Relaxed point defects in Zr4AlC2 (Cmcm)

Each is one defect in a periodic cell, named by the atoms that it adds and removes. Nearby atoms may have rearranged, and its site needn't be the most stable one. Unless it was free, the lattice is the bulk crystal's, which may come from another functional.

Ge in place of one C atom (Al10C19GeZr40), relaxed in r2SCAN:
70
Lattice="-8.5615 -5.7124 0 17.123 0 0 0 0 11.9821" pbc="T T T"
Zr 0.004 -0.02 0.012
C -1.703 -1.557 0.719
C 1.71 -1.557 0.719
C 5.109 -1.551 0.705
C 12.021 -1.551 0.705
Ge 8.565 -1.417 0.778
Zr 6.706 -3.107 1.276
Zr 10.424 -3.108 1.276
Zr -3.417 -2.967 1.251
Zr 0.004 -3.005 1.25
Zr 3.424 -2.967 1.251
Al -5.079 -4.495 3.043
Al 5.086 -4.495 3.043
Al -1.751 -4.426 2.996
Al 1.758 -4.426 2.996
Al 8.565 -4.434 2.989
Zr 1.7 -0.912 2.993
Zr 5.182 -0.936 2.999
Zr 11.948 -0.936 2.999
Zr 15.43 -0.912 2.993
Zr 8.565 -0.821 3.281
Zr -3.426 -2.965 4.738
Zr 0.004 -2.999 4.723
Zr 3.433 -2.965 4.738
Zr 6.853 -3 4.755
Zr 10.278 -3 4.755
C -1.71 -1.556 5.273
C 1.717 -1.556 5.273
C 5.14 -1.556 5.285
C 11.99 -1.556 5.285
C 8.565 -1.578 5.368
Zr -1.722 -5.712 6.026
Zr 1.729 -5.712 6.026
Zr 0.004 -0.014 5.988
Zr 3.436 0 5.99
Zr 13.694 0 5.99
C 6.852 -4.173 6.716
C 10.278 -4.173 6.716
C -3.422 -4.149 6.703
C 0.004 -4.14 6.717
C 3.429 -4.149 6.703
Zr -1.707 -2.72 7.246
Zr 1.714 -2.72 7.246
Zr 8.565 -2.754 7.29
Zr 5.15 -2.734 7.255
Zr 11.981 -2.734 7.255
Zr -6.824 -4.837 8.974
Zr -3.433 -4.778 8.969
Zr 0.004 -4.768 8.981
Zr 3.44 -4.778 8.969
Zr 6.832 -4.837 8.974
Al 0.004 -1.259 8.971
Al 3.451 -1.267 8.973
Al 13.68 -1.267 8.973
Al 6.854 -1.226 8.979
Al 10.276 -1.226 8.979
Zr 8.565 -2.86 10.618
Zr -1.707 -2.694 10.708
Zr 1.714 -2.694 10.708
Zr 5.157 -2.712 10.705
Zr 11.973 -2.712 10.705
C -3.454 -4.12 11.233
C 0.003 -4.1 11.234
C 3.461 -4.12 11.233
C 6.844 -4.19 11.254
C 10.286 -4.191 11.254
Zr -1.891 -5.609 11.887
Zr 1.899 -5.609 11.886
Zr 3.41 -0.005 11.966
Zr 13.72 -0.005 11.966
